Relaxed structures: P63mc AlN(10-10) on Cmc21 Al4CO4(110)

3 cells of AlN(10-10) on 1 of Al4CO4(110), with [0001] along [1-10]; the film is strained by +3.1% and −2.5% in the plane and +0.1% along its normal. The learned potential PET-MAD placed the film on the substrate, for up to three pairs of terminations. DFT then relaxed up to 6 Å on each side of the interface, with the rest of the substrate held and the rest of the film rigid, and the same atoms of each slab alone.

The strained slab of P63mc AlN(10-10) alone (42 Al and 42 N atoms), relaxed in r2SCAN+rVV10:
84
Lattice="5.126 0 0 0 9.0732 0 0 0 30.24" pbc="T T F"
N 2.416 2.42 6.646
N 2.416 5.444 6.646
N 2.416 8.468 6.646
Al 4.162 2.42 6.849
Al 4.162 5.444 6.849
Al 4.162 8.469 6.849
Al 1.772 0.907 7.418
Al 1.772 3.932 7.418
Al 1.772 6.956 7.418
N 4.973 0.907 7.49
N 4.973 3.932 7.49
N 4.973 6.956 7.49
N 2.38 0.908 9.285
Al 4.286 0.907 9.322
N 2.38 3.932 9.285
Al 4.286 3.932 9.322
N 2.38 6.956 9.285
Al 4.286 6.956 9.322
Al 1.75 2.42 10.181
N 4.946 2.42 10.197
Al 1.75 5.444 10.181
N 4.946 5.444 10.197
Al 1.75 8.469 10.181
N 4.946 8.469 10.197
N 2.378 2.42 11.972
Al 4.298 2.42 11.979
N 2.378 5.445 11.972
Al 4.298 5.444 11.979
N 2.378 8.469 11.972
Al 4.298 8.469 11.979
Al 1.735 0.908 12.885
N 4.939 0.908 12.891
Al 1.735 3.932 12.885
N 4.939 3.932 12.891
Al 1.735 6.957 12.885
N 4.939 6.957 12.891
N 2.378 0.908 14.661
Al 4.298 0.908 14.667
N 2.378 3.932 14.661
Al 4.298 3.932 14.667
N 2.378 6.957 14.661
Al 4.298 6.956 14.667
Al 1.735 2.42 15.573
N 4.939 2.42 15.579
Al 1.735 5.445 15.573
N 4.939 5.444 15.579
Al 1.735 8.469 15.573
N 4.939 8.469 15.579
N 2.378 2.42 17.35
N 2.378 5.445 17.35
N 2.378 8.469 17.35
Al 4.298 2.42 17.356
Al 4.298 5.444 17.356
Al 4.298 8.469 17.356
Al 1.735 0.908 18.262
N 4.939 0.908 18.268
Al 1.735 3.932 18.262
N 4.939 3.932 18.268
Al 1.735 6.957 18.262
N 4.939 6.957 18.268
N 2.385 0.907 20.043
N 2.385 3.932 20.043
N 2.385 6.956 20.043
Al 4.311 0.907 20.051
Al 4.311 3.932 20.051
Al 4.311 6.956 20.051
Al 1.718 2.42 20.908
N 4.942 2.42 20.946
Al 1.718 5.444 20.908
N 4.942 5.444 20.946
Al 1.718 8.469 20.908
N 4.942 8.469 20.946
N 2.41 2.419 22.75
N 2.41 5.444 22.75
N 2.41 8.468 22.75
Al 4.333 2.419 22.81
Al 4.333 5.443 22.81
Al 4.333 8.468 22.81
Al 1.601 0.908 23.385
Al 1.601 3.932 23.385
Al 1.601 6.956 23.385
N 4.979 0.907 23.578
N 4.979 3.931 23.578
N 4.979 6.955 23.578
